Relaxed surfaces of GaPS2Se2 (C2)

Miller indices refer to the conventional cell with roughly a = 7.9 Å, b = 9.4 Å, c = 5.6 Å, beta = 135.0°. A slab's termination, or an adsorbate's site, needn't be the most stable one. Unless it was free, the lattice is the bulk crystal's, which may come from another functional.

A (100) slab (10 Ga, 10 P, 20 S and 20 Se atoms), relaxed in r2SCAN+rVV10 with the first 24 atoms held:
60
Lattice="9.0768 0 0 0 11.0942 0 0 0 28.2151" pbc="T T F"
Ga 4.554 2.754 11.405
P 2.346 5.528 11.405
Ga 4.554 8.301 11.405
P 2.346 11.075 11.405
Se 1.174 1.356 12.68
S 3.409 4.31 12.674
Se 1.174 6.903 12.68
S 3.409 9.857 12.674
Se 5.713 1.36 12.985
S 7.947 3.953 12.991
Se 5.713 6.907 12.985
S 7.947 9.5 12.991
P 6.884 2.735 14.26
Ga 0.016 5.508 14.26
P 6.884 8.282 14.26
Ga 0.016 11.056 14.26
S 7.947 1.517 15.529
Se 5.713 4.11 15.535
S 7.947 7.064 15.529
Se 5.713 9.657 15.535
S 3.409 1.16 15.846
Se 1.174 4.114 15.84
S 3.409 6.707 15.846
Se 1.174 9.661 15.84
Se 5.359 1.283 7.145
Se 0.642 1.642 7.104
Se 6.981 6.299 7.358
S 8.138 9.373 7.415
S 8.244 3.246 7.506
P 6.612 2.205 8.497
Ga 8.924 0.02 8.697
P 7.134 8.096 8.674
Ga 8.183 5.313 9.275
Se 5.425 9.337 9.38
Se 5.777 4.012 9.664
S 7.526 1.18 10.027
Se 1.303 9.733 10.028
S 3.42 1.209 10.142
Se 1.112 4.201 10.058
S 3.412 6.72 10.151
S 8.1 7.358 10.325
Ga 4.582 2.689 17.112
P 2.331 5.492 17.111
Ga 4.571 8.257 17.117
P 2.319 11.042 17.119
Se 1.137 1.372 18.373
S 3.398 4.261 18.373
Se 1.203 6.956 18.354
S 3.419 9.841 18.386
S 8.063 3.838 18.686
Se 5.759 6.949 18.792
Se 5.722 1.478 18.887
S 8.08 9.381 18.856
Ga 8.313 5.943 19.254
Ga 8.209 0.44 19.382
P 6.718 3.115 20.184
P 6.762 8.449 20.224
S 7.869 1.691 21.229
S 7.885 6.985 21.211
Se 5.611 9.637 21.447

A (22-1) slab (5 Ga, 5 P, 10 S and 10 Se atoms), relaxed in r2SCAN+rVV10 with the first 12 atoms held:
30
Lattice="6.0278 0 0 -0.1523 7.9864 0 0 0 28.7791" pbc="T T F"
S 2.969 0.352 12.942
Se 5.909 5.997 12.851
Se 5.839 2.216 13.014
S 2.879 3.869 12.968
Ga 0.794 0.13 13.694
P 3.724 2.126 13.654
Se 3.374 2.069 15.837
S 0.282 4.411 15.928
Se 3.152 6.275 16
S 0.193 7.927 15.954
P 1.037 6.184 16.64
Ga 4.135 4.188 16.68
S 2.476 3.589 6.585
S 2.586 0.172 7.082
Se 5.503 2.305 7.05
P 3.321 2.098 7.476
Ga 0.793 0.811 8.34
Se 2.809 1.922 9.731
S 5.396 7.742 9.896
S 5.508 4.297 9.955
Se 2.361 6.128 9.998
Ga 3.327 4.062 10.721
P 0.266 6.048 10.673
S 3.842 0.567 18.708
Se 0.624 6.306 18.826
S 3.667 4.053 18.913
Ga 1.63 0.538 18.993
Se 0.582 2.567 19.277
P 4.386 2.292 19.792
Se 3.905 2.261 21.802

A (100) slab (10 Ga, 10 P, 20 S and 20 Se atoms), relaxed in r2SCAN+rVV10:
60
Lattice="9.0768 0 0 0 11.0942 0 0 0 28.52" pbc="T T F"
Se 0.556 1.623 7.051
Se 7.017 6.292 7.293
S 8.182 9.411 7.392
S 8.073 3.129 7.506
P 6.551 1.992 8.613
P 7.192 8.079 8.602
Ga 9 0.013 8.731
Ga 8.114 5.259 9.242
Se 5.427 9.27 9.247
Se 5.815 3.937 9.654
Se 1.46 9.726 9.948
S 7.676 1.147 10.147
S 3.502 1.292 10.121
Se 1.018 4.12 10.061
S 3.337 6.634 10.093
S 8.131 7.339 10.266
Ga 4.584 8.221 11.252
P 2.476 11.078 11.344
P 2.252 5.458 11.369
Ga 4.617 2.796 11.463
Se 1.239 1.306 12.622
S 3.573 9.844 12.564
S 3.369 4.295 12.656
Se 1.201 6.877 12.709
Se 5.709 1.357 13.04
S 8.017 3.93 13.002
Se 5.684 6.912 12.964
S 7.908 9.52 12.995
Ga 0.041 11.058 14.222
P 6.918 2.735 14.26
Ga 0.041 5.506 14.298
P 6.856 8.282 14.26
S 8.017 1.539 15.518
Se 5.709 4.113 15.48
S 7.908 7.044 15.525
Se 5.684 9.652 15.556
Se 1.201 9.687 15.811
S 3.369 1.175 15.864
Se 1.239 4.164 15.898
S 3.573 6.72 15.956
Ga 4.617 2.674 17.057
P 2.252 0.012 17.151
P 2.476 5.486 17.176
Ga 4.584 8.343 17.268
S 8.131 9.225 18.254
S 3.502 4.178 18.399
S 7.676 4.323 18.373
S 3.337 9.93 18.427
Se 1.018 1.35 18.459
Se 1.46 6.838 18.572
Se 5.815 1.532 18.866
Ga 8.114 0.211 19.278
Se 5.427 7.294 19.273
Ga 9 5.457 19.789
P 6.551 3.478 19.907
P 7.192 8.485 19.918
S 8.073 2.34 21.014
S 8.182 7.153 21.128
Se 7.017 10.272 21.227
Se 0.556 3.846 21.469
